Relaxed structures from a DFT study of B on Al's site in ScAl7N8 (Cm)

They can include metastable forms and reference structures, such as a clean host or a free molecule. Learned potentials proposed many of the starting structures, and made any amorphous part.

A periodic cell (55 Al, 1 B, 64 N and 8 Sc atoms, charge +2), relaxed in r2SCAN:
128
Lattice="-10.0372 -6.3218 -0.0035 10.0372 -6.3218 0.0035 0.0141 -6.3218 10.9645" pbc="T T T"
N -2.943 -9.48 0.027
N 1.972 -9.481 0.039
N -8.084 -6.297 0.017
Al -5.011 -6.305 0.022
N -3.058 -6.289 0.001
Al 5.058 -6.311 0.028
Sc -5.024 -3.172 0.003
N 1.984 -3.153 0.015
N -2.952 -3.141 0.002
Al 0.038 -3.12 0.016
Sc -0.111 -12.483 0.122
Al 0.071 -9.355 0.053
N 7.075 -6.276 0.052
Al -7.521 -7.874 0.937
Al -2.493 -7.868 0.917
N -0.61 -7.898 0.929
Al 2.581 -7.872 0.939
Al -2.464 -4.709 0.945
Al 2.547 -4.748 0.941
Al 2.511 -11.082 0.972
Al -2.602 -11.008 1.038
Al 7.577 -7.914 0.959
N -5.632 -7.788 0.978
N 4.461 -7.804 0.988
N -5.655 -4.832 1.009
N 4.436 -4.828 0.983
N -0.584 -4.605 0.994
N -0.56 -1.6 0.97
N -0.607 -10.65 1.59
Al 0.065 -7.89 2.623
Al -9.978 -7.911 2.736
Al -5.02 -7.877 2.734
N -3.082 -7.903 2.736
N 1.928 -7.947 2.745
Al 0.035 -4.722 2.746
N -3.186 -11.125 2.785
N 1.76 -11.116 2.791
N -8.092 -7.936 2.758
Al 5.052 -7.896 2.758
N 6.978 -7.887 2.771
Al -4.984 -4.769 2.75
N -3.075 -4.763 2.758
Al 4.966 -4.791 2.763
N 1.941 -4.745 2.76
B 0.198 -11.248 2.856
N -0.633 -9.835 2.98
N -5.664 -6.318 3.544
N -0.615 -3.143 3.548
Al -2.414 -12.63 3.649
N -0.432 -12.508 3.584
Al -2.653 -9.537 3.563
N 4.361 -6.356 3.56
Al 2.495 -12.68 3.663
Al -7.461 -9.496 3.664
N -5.538 -9.484 3.658
Al 2.551 -9.513 3.654
N 4.465 -9.505 3.657
Al 7.535 -9.488 3.653
N -0.52 -6.392 3.655
Al -2.445 -6.338 3.657
Al 2.491 -6.343 3.657
Sc -0.087 -9.521 5.282
N -2.957 -9.493 5.439
N -2.906 -12.654 5.468
N 2.001 -12.663 5.511
Al 0.072 -12.638 5.508
Sc 5.011 -12.645 5.486
N -7.963 -9.497 5.485
Al -4.979 -9.492 5.501
N 1.978 -9.499 5.455
Al 5.052 -9.493 5.513
N 7.009 -9.494 5.502
Al 0.045 -6.354 5.521
N -2.944 -6.336 5.478
N 1.978 -6.333 5.501
Sc 5.035 -6.344 5.48
Sc 0.005 -3.187 5.495
Al 2.571 -14.259 6.439
Al -2.453 -14.223 6.428
Al -7.47 -11.065 6.426
Al -2.445 -11.088 6.418
N -0.545 -11.108 6.416
Al 7.574 -11.09 6.435
Al 2.536 -11.048 6.424
Al -2.443 -7.895 6.42
N -0.548 -7.893 6.434
Al 2.524 -7.936 6.421
N -0.563 -14.132 6.457
N -5.579 -10.984 6.457
N 4.423 -10.971 6.471
N -5.575 -8.011 6.471
N 4.417 -8.009 6.462
N -0.579 -4.872 6.491
N -3.077 -14.245 8.24
Al 0.045 -14.203 8.231
N 1.949 -14.219 8.249
N -8.088 -11.079 8.237
Al -4.989 -11.051 8.227
Al 0.045 -11.059 8.201
N 1.947 -11.082 8.237
N 6.972 -11.056 8.249
N -3.074 -11.042 8.217
Al 5.056 -11.046 8.229
Al -4.963 -7.927 8.232
N -3.049 -7.915 8.234
Al 0.043 -7.906 8.238
N 1.941 -7.896 8.239
Al 5.037 -7.922 8.228
Al 0.052 -4.782 8.25
N -0.629 -12.63 8.987
N -5.633 -9.486 9.035
N 4.399 -9.488 9.029
Al -2.441 -15.813 9.149
Al 2.523 -15.814 9.124
Al -7.489 -12.648 9.149
Al -2.514 -12.637 9.105
Al 2.603 -12.646 9.135
Al 7.553 -12.643 9.129
Al -2.426 -9.486 9.138
N -0.516 -9.492 9.146
Al 2.514 -9.486 9.12
N -0.585 -6.336 9.109
N -0.513 -15.835 9.203
N -5.561 -12.643 9.151
N 4.526 -12.649 9.15
Sc 0.019 -12.558 10.908
N 2.086 -12.642 10.962
Sc 5.002 -9.462 10.96

A periodic cell (55 Al, 1 B, 64 N and 8 Sc atoms, charge -2), relaxed in r2SCAN:
128
Lattice="-10.0372 -6.3218 -0.0035 10.0372 -6.3218 0.0035 0.0141 -6.3218 10.9645" pbc="T T T"
N -2.98 -9.476 0.005
N 1.985 -9.479 0.034
Sc 5.038 -9.467 0.007
N -7.988 -6.301 0.011
Al -4.981 -6.315 0.023
N -3.037 -6.319 0.018
Sc 0.005 -6.315 0.008
N 2.077 -6.325 0.01
Al 5.048 -6.317 0.044
N 7.012 -6.312 0.037
N 1.98 -3.155 0.026
N -2.928 -3.146 0.009
Sc 4.984 -3.149 0.006
Sc -0.021 -12.596 0.127
Al 0.039 -9.48 0.093
Al 0.021 -3.136 0.07
Al -2.481 -7.909 0.947
Al 2.574 -11.068 0.99
Al -2.527 -11.028 0.971
N -0.601 -7.981 0.986
Al -7.507 -7.869 0.959
Al 2.555 -7.891 0.966
Al 7.611 -7.911 0.985
N -5.61 -7.795 0.983
N 4.437 -7.802 1.008
N -5.565 -4.821 0.953
N 4.412 -4.83 0.987
Al -2.474 -4.726 0.963
N -0.589 -4.66 0.977
Al 2.533 -4.75 0.955
N -0.553 -1.652 1.065
N -0.627 -10.894 1.168
N -3.187 -11.048 2.747
B -0.477 -10.905 2.672
Al 0.022 -7.964 2.731
N -8.07 -7.896 2.748
Al 0.014 -4.768 2.747
Al 4.984 -11.076 2.757
N 2.155 -11.031 2.766
Al -5.007 -7.88 2.751
N -3.096 -7.89 2.754
N 1.925 -7.92 2.768
Al 5.058 -7.868 2.77
N 6.959 -7.864 2.77
N -3.123 -4.764 2.754
N 1.931 -4.731 2.765
Al 4.979 -4.748 2.759
Al 0.017 -14.146 2.998
N -0.618 -12.185 3.403
N -0.668 -9.594 3.409
N -0.695 -3.276 3.476
Al -2.45 -12.584 3.634
Al 2.516 -12.614 3.646
Al -2.571 -9.489 3.626
Al 7.511 -9.493 3.642
N -5.607 -6.338 3.568
N 4.364 -6.318 3.558
Al -7.49 -9.451 3.668
N -5.564 -9.474 3.671
Al 2.601 -9.502 3.658
N 4.53 -9.445 3.694
N -0.535 -6.388 3.663
Al -2.462 -6.318 3.66
Al 2.484 -6.326 3.655
Al 0.025 -12.816 5.342
Sc -0.024 -15.619 5.391
Sc -0.008 -9.578 5.392
N -2.953 -12.647 5.471
N 2.058 -12.623 5.518
Sc 5.002 -12.633 5.503
N -7.959 -9.477 5.494
Al -5 -9.484 5.517
N -3.026 -9.49 5.493
N 2.06 -9.477 5.488
Al 5.071 -9.467 5.53
N 7.008 -9.476 5.517
N -2.943 -6.322 5.496
Al 0.022 -6.317 5.523
N 1.98 -6.321 5.508
Sc 5.012 -6.32 5.487
Al 2.55 -14.226 6.429
N -0.553 -11.212 6.437
Al -2.43 -11.099 6.42
Al 7.613 -11.065 6.432
Al -7.508 -11.036 6.427
Al 2.559 -11.043 6.431
Al -2.443 -7.896 6.425
Al 2.536 -7.917 6.432
Al -2.462 -14.207 6.457
N -5.607 -10.972 6.479
N 4.452 -10.944 6.493
N -5.587 -8.001 6.489
N 4.428 -7.984 6.488
N -0.556 -7.866 6.453
N -0.555 -4.815 6.472
N -0.641 -14.135 6.647
Al -5.002 -14.235 8.244
Al -10.001 -11.079 8.232
N -8.089 -11.069 8.25
Al 0.041 -11.102 8.204
Al -4.983 -11.045 8.232
N -3.067 -11.05 8.238
Al 5.068 -11.036 8.241
Al -4.967 -7.92 8.236
N -3.053 -7.916 8.248
Al 0.037 -7.89 8.24
N -3.105 -14.236 8.27
Al 0.041 -14.22 8.305
N 1.956 -14.211 8.266
N 1.951 -11.08 8.252
N 6.98 -11.047 8.256
N 1.945 -7.883 8.251
N -5.627 -9.48 9.038
N 4.385 -9.483 9.038
Al 2.521 -15.804 9.143
N -5.547 -12.636 9.149
Al -2.496 -12.645 9.132
N -0.618 -12.63 9.066
Al 2.595 -12.643 9.148
Al 7.56 -12.641 9.144
Al -2.409 -9.487 9.147
Al 2.498 -9.483 9.134
N -0.592 -6.326 9.091
Al -2.428 -15.799 9.154
N -0.512 -15.834 9.225
Al -7.471 -12.634 9.156
N 4.518 -12.642 9.156
N -0.501 -9.491 9.153

A periodic cell (55 Al, 1 B, 64 N and 8 Sc atoms, charge -1, atomic moments summing to 0.5 μB), relaxed in r2SCAN:
128
Lattice="-10.0372 -6.3218 -0.0035 10.0372 -6.3218 0.0035 0.0141 -6.3218 10.9645" pbc="T T T"
Sc -5.002 -9.476 0.007
N -2.927 -9.491 0.027
N -7.985 -6.308 0.002
Al -5.011 -6.307 0.027
N -3.064 -6.309 0.018
Al 5.087 -6.3 0.036
N 7.053 -6.297 0.033
N -2.961 -3.157 -0.001
Al 0.032 -3.153 0.033
N 1.987 -3.158 0.014
Sc -0.034 -12.605 0.081
Al 0.084 -9.44 0.086
Al 2.519 -11.046 0.935
Al -7.498 -7.879 0.942
Al -2.471 -7.895 0.946
Al 2.586 -7.858 0.943
Al -2.476 -4.724 0.947
Al 2.572 -4.741 0.95
Al -2.401 -11.035 1.014
N -0.6 -7.932 0.962
Al 7.574 -7.918 0.964
N -5.609 -7.801 0.984
N 4.466 -7.786 0.988
N -5.633 -4.82 0.99
N 4.455 -4.822 0.999
N -0.593 -4.645 0.986
N -0.585 -1.687 1
N -0.489 -10.9 1.144
B 0.239 -10.43 2.401
N 1.752 -10.933 2.698
N -8.112 -7.923 2.739
Al 0.08 -7.941 2.695
N 1.978 -7.872 2.749
Al -5.012 -4.756 2.745
Al 0.037 -4.761 2.742
Al -4.962 -11.078 2.757
N -3.063 -11.104 2.781
Al -5.015 -7.864 2.753
N -3.084 -7.899 2.764
Al 5.056 -7.876 2.756
N 6.947 -7.907 2.763
N -3.103 -4.775 2.756
N 1.948 -4.721 2.755
Al 0.006 -1.641 2.78
N -0.537 -9.576 3.412
N -5.747 -6.293 3.521
N -0.639 -3.246 3.539
Al 2.345 -12.594 3.617
Al -2.453 -9.521 3.606
Al 2.557 -9.454 3.648
Al 7.526 -9.498 3.643
Al 2.528 -6.3 3.647
N 4.405 -6.311 3.554
Al -2.363 -12.678 3.687
Al -7.461 -9.467 3.654
N -5.54 -9.474 3.661
N 4.478 -9.48 3.662
N -0.512 -6.364 3.655
Al -2.429 -6.335 3.657
N -0.545 -12.891 3.809
Sc 4.987 -12.63 5.449
Sc -0.022 -9.531 5.409
Al 0.014 -12.685 5.532
Sc -5.02 -12.64 5.487
N -2.966 -12.646 5.513
N 1.982 -12.631 5.512
N -7.976 -9.471 5.478
Al -4.958 -9.474 5.498
N -2.987 -9.481 5.477
N 2.061 -9.479 5.476
Al 5.051 -9.478 5.511
N 7.008 -9.482 5.506
Sc 10.015 -9.46 5.477
N -2.96 -6.321 5.478
Al 0.047 -6.332 5.506
N 2.002 -6.311 5.502
Al 2.559 -14.225 6.42
Al -2.452 -11.084 6.429
Al 7.583 -11.079 6.43
Al -7.478 -11.032 6.424
Al 2.549 -11.041 6.428
Al -2.444 -7.883 6.419
Al 2.548 -7.919 6.428
Al -2.46 -14.209 6.451
N -0.574 -11.166 6.483
N -5.59 -10.953 6.463
N 4.441 -10.966 6.475
N -5.584 -7.985 6.458
N 4.436 -7.996 6.479
N -0.558 -7.833 6.454
N -0.566 -4.837 6.474
N -0.587 -14.158 6.553
Al -4.984 -14.239 8.236
N 1.961 -14.194 8.24
Al -9.992 -11.077 8.242
N -8.083 -11.064 8.237
Al 0.042 -11.075 8.23
N 1.953 -11.072 8.246
Al -4.978 -11.037 8.224
N -3.071 -11.043 8.241
Al 5.071 -11.036 8.231
N 6.981 -11.042 8.247
Al -4.961 -7.906 8.218
N -3.053 -7.908 8.236
Al 0.039 -7.881 8.232
N 1.948 -7.883 8.242
N -3.077 -14.241 8.266
Al 0.048 -14.21 8.275
N -0.623 -12.632 9.038
N -5.618 -9.468 9.014
N 4.407 -9.482 9.041
Al 2.536 -15.787 9.11
Al -7.462 -12.635 9.143
N -5.541 -12.633 9.14
Al -2.506 -12.637 9.134
Al 2.612 -12.633 9.143
N 4.532 -12.634 9.149
Al 7.561 -12.636 9.133
Al -2.425 -9.479 9.142
N -0.51 -9.479 9.148
Al 2.522 -9.477 9.127
N -0.594 -6.317 9.06
Al -2.409 -15.804 9.164
N -0.493 -15.812 9.193
N 2.044 -15.764 10.959
Sc 5.016 -15.794 10.965
Sc 0.029 -12.611 10.952
N 2.105 -12.623 10.963

A periodic cell (55 Al, 1 B, 64 N and 8 Sc atoms, charge +1, atomic moments summing to 0.7 μB), relaxed in r2SCAN:
128
Lattice="-10.0372 -6.3218 -0.0035 10.0372 -6.3218 0.0035 0.0141 -6.3218 10.9645" pbc="T T T"
Sc -0.018 -12.605 0.041
N -2.949 -9.499 0.005
N 1.965 -9.496 0.023
Al -4.972 -6.329 0.016
N -3.022 -6.328 0.014
N 2.053 -6.333 0.001
Al 5.037 -6.322 0.023
N 7.005 -6.316 0.019
Al 0.036 -3.157 0.018
N 1.987 -3.158 0.016
Al 0.02 -9.498 0.088
Al 2.589 -11.08 0.89
Al -7.488 -7.883 0.938
Al -2.473 -7.924 0.943
Al 2.548 -7.895 0.948
Al 7.575 -7.914 0.936
Al 2.536 -4.759 0.94
Al -2.46 -4.725 0.942
Al -2.522 -11.058 0.963
N -0.595 -8.007 0.994
N -5.602 -7.806 0.985
N 4.432 -7.811 0.989
N -5.571 -4.833 0.974
N 4.42 -4.837 0.982
N -0.577 -4.644 0.988
N -0.577 -1.658 0.963
N -0.59 -10.984 1.228
Al 0.026 -14.174 2.712
B -0.485 -11.016 2.725
Al 0.026 -7.986 2.728
Al -4.989 -7.889 2.742
Al 5.059 -7.871 2.743
Al -4.974 -4.756 2.745
Al 4.995 -4.758 2.749
Al 0.026 -4.717 2.749
N -3.145 -11.073 2.751
N 2.235 -11.048 2.753
N -8.112 -7.902 2.753
N -3.074 -7.899 2.758
N 1.927 -7.935 2.763
N 6.972 -7.872 2.752
N -3.062 -4.755 2.758
N 1.932 -4.727 2.757
N -0.628 -9.698 3.439
N -0.524 -12.391 3.517
N -5.625 -6.323 3.547
N 4.373 -6.328 3.547
N -0.617 -3.107 3.531
Al -2.479 -12.614 3.638
Al -2.563 -9.504 3.634
Al 7.533 -9.471 3.64
Al 2.488 -6.325 3.644
Al 2.53 -12.681 3.666
Al -7.475 -9.48 3.656
N -5.557 -9.474 3.659
N 4.539 -9.469 3.67
Al 2.634 -9.438 3.687
N -0.514 -6.367 3.657
Al -2.431 -6.329 3.658
Sc -0.004 -9.508 5.425
N -2.935 -12.635 5.464
Al 0.034 -12.579 5.474
N 1.977 -12.638 5.488
N -7.973 -9.482 5.478
Al -4.995 -9.478 5.508
N -3.027 -9.478 5.486
N 2.068 -9.48 5.479
Al 5.082 -9.481 5.523
N 7.032 -9.481 5.501
Sc 10.032 -9.474 5.48
Sc -5.003 -6.32 5.485
N -2.936 -6.324 5.481
Al 0.043 -6.332 5.513
N 1.992 -6.323 5.5
Sc 5.016 -6.321 5.479
Al -2.453 -14.2 6.42
Al 2.544 -14.238 6.43
N -0.567 -14.093 6.434
Al -2.464 -11.068 6.427
Al 7.585 -11.081 6.435
Al -7.483 -11.048 6.426
Al 2.56 -11.044 6.428
Al -2.451 -7.89 6.427
Al 2.557 -7.915 6.434
N -0.577 -11.126 6.469
N -5.596 -10.969 6.465
N 4.443 -10.968 6.468
N -5.606 -7.99 6.466
N 4.445 -7.996 6.47
N -0.565 -7.836 6.455
N -0.569 -4.839 6.473
Al -4.975 -14.245 8.225
N -3.061 -14.242 8.234
Al 0.033 -14.206 8.225
N 1.937 -14.213 8.24
N -8.09 -11.084 8.236
Al 0.042 -11.078 8.229
N 1.949 -11.08 8.237
N 6.966 -11.055 8.242
Al -4.986 -11.043 8.228
N -3.075 -11.048 8.234
Al 5.056 -11.047 8.231
Al -4.985 -7.923 8.226
N -3.071 -7.919 8.235
Al 0.041 -7.889 8.229
N 1.949 -7.892 8.24
Al 0.042 -4.771 8.237
N -0.617 -12.644 9.021
N -5.648 -9.482 9.027
N 4.404 -9.483 9.028
Al -2.431 -15.814 9.14
Al 2.503 -15.808 9.121
Al -7.45 -12.651 9.133
N -5.528 -12.647 9.14
Al -2.499 -12.643 9.116
Al 2.584 -12.647 9.14
N 4.503 -12.646 9.143
Al 7.539 -12.647 9.124
Al -2.422 -9.484 9.134
N -0.508 -9.486 9.142
Al 2.519 -9.485 9.123
N -0.611 -6.327 9.054
N -0.512 -15.827 9.18
Sc -0.004 -12.65 10.962
N -7.971 -12.641 10.958
Sc -4.997 -9.474 10.951
N -2.93 -9.48 10.96
Sc 5.018 -9.484 10.961

A periodic cell (27 Al, 1 B, 32 N and 4 Sc atoms, charge -2), relaxed in r2SCAN:
64
Lattice="-5.0116 6.3218 5.4805 5.0116 6.3218 -5.4805 -5.0257 6.3218 -5.484" pbc="T T T"
Al -0.01 11.006 -8.204
N -0.645 9.403 -7.473
Al -2.519 9.499 -7.367
Al -2.393 12.632 -7.298
N -0.585 12.378 -7.162
N -2.956 6.351 -5.487
N 1.985 6.368 -5.454
N -2.949 9.539 -5.52
Sc -0.075 9.543 -5.519
N 2.015 9.507 -5.467
N -2.992 12.67 -5.468
Al -5 15.826 -5.472
N -3.033 15.824 -5.489
Sc -5.046 6.403 -5.368
Al -0.023 12.642 -5.445
Al -4.907 9.569 -5.28
Al -2.489 7.939 -4.558
N -5.705 11.126 -4.577
N -0.598 7.831 -4.535
Al 2.564 7.956 -4.482
Al -2.454 11.121 -4.524
Al -2.483 14.226 -4.536
N -5.622 14.336 -4.523
N -5.631 17.288 -4.499
N -0.58 11.177 -4.407
N -5.589 8.062 -4.349
B -4.772 8.732 -3.203
Al -4.926 10.944 -2.878
N -3.106 4.726 -2.755
Al -0.027 4.774 -2.753
Al -0.003 7.9 -2.768
N -3.261 8.05 -2.81
Al -4.993 14.19 -2.762
N 1.889 4.771 -2.746
N 1.899 7.874 -2.705
N -3.024 11.138 -2.71
Al 0.018 11.11 -2.669
N -3.08 14.264 -2.72
N -0.767 6.364 -2.024
N -5.613 9.383 -2.046
Al -2.704 6.401 -1.901
Al -7.493 9.452 -1.881
Al -2.48 9.528 -1.858
N -5.536 12.593 -1.861
N -0.604 12.692 -1.857
Al -2.442 3.192 -1.802
N -0.525 3.195 -1.769
N -0.554 9.483 -1.824
Al -7.453 12.638 -1.838
Al -2.488 12.695 -1.818
Sc -0.051 6.381 -0.105
Sc -5.056 9.442 -0.09
N -3.098 6.376 -0.004
N -2.97 9.504 -0.02
Al -4.988 12.646 -0.012
Al -2.523 4.787 0.922
Al -2.486 7.935 0.924
Al -7.483 11.096 0.927
N -5.602 11.143 0.94
Al -2.493 11.07 0.933
N -5.621 7.824 1.022
N -3.081 7.892 2.741
N -3.087 4.753 2.764
Al -4.989 7.924 2.784

A periodic cell (27 Al, 1 B, 32 N and 4 Sc atoms, charge -1, atomic moments summing to 0.5 μB), relaxed in r2SCAN:
64
Lattice="-5.0116 6.3218 5.4805 5.0116 6.3218 -5.4805 -5.0257 6.3218 -5.484" pbc="T T T"
Al 0.001 11.115 -8.241
N -0.652 9.553 -7.429
N -0.498 12.803 -7.427
Al -2.49 15.751 -7.379
Al -2.54 9.513 -7.329
Al -2.429 12.692 -7.348
N 1.997 6.35 -5.474
Sc 4.975 6.352 -5.47
N -3.051 9.497 -5.468
Sc -0.024 9.458 -5.488
N 2.069 9.479 -5.465
Sc -5.037 12.644 -5.465
N -2.947 12.668 -5.518
N -3.034 15.822 -5.513
Al -4.999 9.484 -5.364
Al -2.465 11.101 -4.567
Al -2.46 14.24 -4.56
N -0.647 7.775 -4.517
Al -2.537 7.885 -4.536
Al 2.569 7.917 -4.505
N -0.573 11.182 -4.55
N -5.612 14.349 -4.528
N -5.617 17.299 -4.524
N -5.614 10.986 -4.432
N -5.549 7.971 -4.323
N -3.296 7.924 -2.75
Al -0.021 7.871 -2.762
B -5.009 7.95 -2.777
N -3.062 11.076 -2.766
Al 0.013 11.096 -2.761
Al -5.009 14.305 -2.764
N -3.113 4.736 -2.721
Al -0.004 4.773 -2.703
N 1.921 4.785 -2.729
N 1.87 7.882 -2.75
N -3.092 14.271 -2.745
Al -4.989 11.006 -2.61
N -5.608 9.213 -2.085
N -0.633 12.664 -1.953
N -0.695 6.345 -1.91
Al -2.595 6.354 -1.855
Al -2.513 9.493 -1.86
N -0.574 9.482 -1.878
Al -2.528 12.66 -1.861
N -5.598 12.758 -1.877
Al -2.45 3.178 -1.817
N -0.533 3.164 -1.759
Al -7.483 12.68 -1.844
Sc -5.016 9.564 -0.11
N -3.049 6.338 0.015
Al -4.998 6.394 -0.026
N -2.943 9.49 -0.016
Al 0.017 9.501 -0.029
N -8.007 12.642 -0.021
Al -5.017 12.555 -0.037
Al -2.467 4.742 0.949
Al -2.479 7.939 0.93
Al -7.504 11.087 0.945
Al -2.485 11.061 0.922
N -5.607 7.852 0.972
N -5.65 11.158 1.061
Al -5.005 7.918 2.728
N -3.1 7.927 2.739
N -3.069 4.751 2.761

A periodic cell (27 Al, 1 B, 32 N and 4 Sc atoms, charge +1, atomic moments summing to 0.8 μB), relaxed in r2SCAN:
64
Lattice="-5.0116 6.3218 5.4805 5.0116 6.3218 -5.4805 -5.0257 6.3218 -5.484" pbc="T T T"
Al 0.021 11.082 -8.234
N -0.638 9.518 -7.414
N -0.474 12.826 -7.414
Al -2.559 15.761 -7.367
Al -2.527 9.495 -7.317
Al -2.426 12.68 -7.332
N -3.021 6.32 -5.474
N -3.051 9.491 -5.454
Sc -0.021 9.485 -5.47
N 2.074 9.47 -5.456
N -2.938 12.655 -5.504
Al -4.998 15.813 -5.482
N -3.008 15.802 -5.5
Al 0.019 6.32 -5.441
N 2.002 6.349 -5.445
Sc 4.949 6.379 -5.415
Al -4.976 9.523 -5.413
N -0.65 7.802 -4.493
Al -2.535 7.888 -4.526
Al 2.513 7.929 -4.473
N -5.621 11.006 -4.506
Al -2.463 11.094 -4.547
N -0.581 11.19 -4.514
Al -2.475 14.212 -4.532
N -5.615 14.333 -4.502
N -5.613 17.304 -4.52
N -5.57 8.069 -4.192
Al -4.972 11.045 -2.783
N -3.092 4.711 -2.733
Al 0.012 4.754 -2.73
N 1.936 4.771 -2.718
B -4.924 7.871 -2.714
N -3.296 7.907 -2.724
Al -0.024 7.874 -2.739
N 1.865 7.878 -2.718
N -3.084 11.059 -2.729
Al 0.015 11.086 -2.73
Al -5.005 14.25 -2.735
N -3.092 14.235 -2.723
N -5.602 9.261 -2.157
N -0.697 6.321 -1.958
N -0.617 12.65 -1.9
N -0.526 3.144 -1.776
Al -2.45 3.154 -1.813
Al -2.585 6.321 -1.849
Al -2.501 9.472 -1.837
N -0.577 9.472 -1.843
Al -7.483 12.636 -1.814
N -5.553 12.605 -1.811
Al -2.512 12.651 -1.835
Sc -5.075 9.454 -0.084
N -3.047 6.334 0.015
Al -4.98 6.367 -0.001
Sc -0.008 6.35 -0.036
N -3.007 9.488 -0.007
Al -2.481 4.748 0.937
Al -2.481 7.926 0.944
Al -2.486 11.043 0.942
Al -7.496 11.078 0.938
N -5.595 7.842 0.994
N -5.596 11.117 0.966
N -3.069 4.736 2.76
Al -4.973 7.891 2.76
N -3.067 7.891 2.765

A periodic cell (28 Al, 32 N and 4 Sc atoms), relaxed in HSE06:
64
Lattice="-5.0116 6.3218 5.4805 5.0116 6.3218 -5.4805 -5.0257 6.3218 -5.484" pbc="T T T"
Al 0.018 11.044 -8.216
N -0.635 9.483 -7.413
Al -2.523 9.483 -7.324
Al -2.449 12.644 -7.307
N -0.532 12.644 -7.305
Al -2.523 15.805 -7.324
N -2.964 6.322 -5.482
Al 0.025 6.322 -5.453
N 1.98 6.322 -5.464
Sc 5.006 6.322 -5.481
Al -4.994 9.483 -5.455
N -3.039 9.483 -5.466
Sc -0.012 9.483 -5.483
N 2.054 9.483 -5.481
N -2.964 12.644 -5.482
Al -4.994 15.805 -5.455
N -3.039 15.805 -5.466
N -0.587 7.815 -4.497
Al -2.472 7.887 -4.538
Al 2.546 7.917 -4.536
N -5.606 7.99 -4.498
N -5.606 10.976 -4.498
Al -2.472 11.078 -4.538
N -0.587 11.151 -4.497
Al -2.472 14.209 -4.538
N -5.606 14.312 -4.498
N -5.606 17.297 -4.498
N -3.082 4.727 -2.725
Al 0.025 4.761 -2.734
N 1.936 4.755 -2.724
Al -4.993 7.922 -2.735
N -3.082 7.916 -2.725
Al 0.025 7.883 -2.734
N 1.936 7.888 -2.724
Al -4.993 11.044 -2.735
N -3.082 11.049 -2.725
Al 0.025 11.083 -2.734
Al -4.993 14.244 -2.735
N -3.082 14.238 -2.725
N -0.628 6.322 -1.931
N -5.647 9.483 -1.932
N -0.628 12.644 -1.931
Al -2.442 3.161 -1.825
N -0.525 3.161 -1.823
Al -2.516 6.322 -1.842
Al -2.442 9.483 -1.825
N -0.525 9.483 -1.823
Al -7.46 12.644 -1.827
N -5.543 12.644 -1.825
Al -2.516 12.644 -1.842
Al -4.987 6.322 0.027
N -3.032 6.322 0.017
Sc -0.005 6.322 0
Sc -5.024 9.483 -0.002
N -2.957 9.483 0
Al -2.465 4.726 0.944
Al -2.465 7.917 0.944
Al -2.465 11.048 0.944
Al -7.484 11.078 0.943
N -5.599 7.815 0.984
N -5.599 11.151 0.984
Al -4.986 7.883 2.747
N -3.075 4.755 2.757
N -3.075 7.888 2.757

A periodic cell (27 Al, 1 B, 32 N and 4 Sc atoms, charge +2), relaxed in HSE06:
64
Lattice="-5.0116 6.3218 5.4805 5.0116 6.3218 -5.4805 -5.0257 6.3218 -5.484" pbc="T T T"
Al 0.053 11.037 -8.233
N -0.613 9.497 -7.398
N -0.422 12.776 -7.393
Al -2.636 15.737 -7.399
Al -2.504 9.472 -7.318
Al -2.404 12.648 -7.329
N -3.053 6.322 -5.452
Sc -0.013 9.484 -5.46
N -2.913 12.645 -5.505
Al -4.982 15.831 -5.477
N -2.966 15.792 -5.523
Al 0.041 6.292 -5.443
N 2.048 6.355 -5.425
N -3.029 9.479 -5.436
N 2.08 9.468 -5.442
Al -4.937 9.606 -5.416
Sc -5.11 6.452 -5.348
N -0.621 7.786 -4.508
Al -2.5 7.87 -4.517
N -5.604 11.072 -4.542
Al -2.435 11.097 -4.538
N -0.559 11.179 -4.491
Al -2.445 14.2 -4.533
N -5.6 14.35 -4.504
N -5.587 17.341 -4.528
Al 2.438 7.945 -4.436
N -5.613 8.316 -3.882
Al 0.032 4.719 -2.751
Al -4.94 11.081 -2.846
N -3.064 4.673 -2.735
N 1.958 4.747 -2.716
N -3.249 7.846 -2.697
Al -0.045 7.841 -2.741
N 1.832 7.835 -2.694
N -3.066 11.041 -2.717
Al 0.025 11.094 -2.706
Al -4.991 14.237 -2.736
N -3.07 14.214 -2.725
B -4.808 7.716 -2.631
N -5.635 9.123 -2.51
N -0.669 6.277 -1.962
Al -2.427 3.125 -1.803
N -0.5 3.118 -1.75
Al -2.539 6.267 -1.835
Al -2.466 9.454 -1.832
N -0.551 9.46 -1.838
Al -7.483 12.625 -1.797
N -5.541 12.57 -1.809
Al -2.48 12.645 -1.823
N -0.579 12.654 -1.837
Sc -5.092 9.421 -0.178
Sc 0.027 6.394 -0.057
Al -4.953 6.345 0.026
N -3.031 6.326 0.017
N -3.033 9.483 -0.027
Al -2.468 4.757 0.939
Al -2.473 7.928 0.939
Al -2.478 11.022 0.944
Al -7.475 11.071 0.932
N -5.563 11.059 0.926
N -5.556 7.861 0.975
N -3.057 4.729 2.761
Al -4.948 7.88 2.762
N -3.045 7.874 2.765
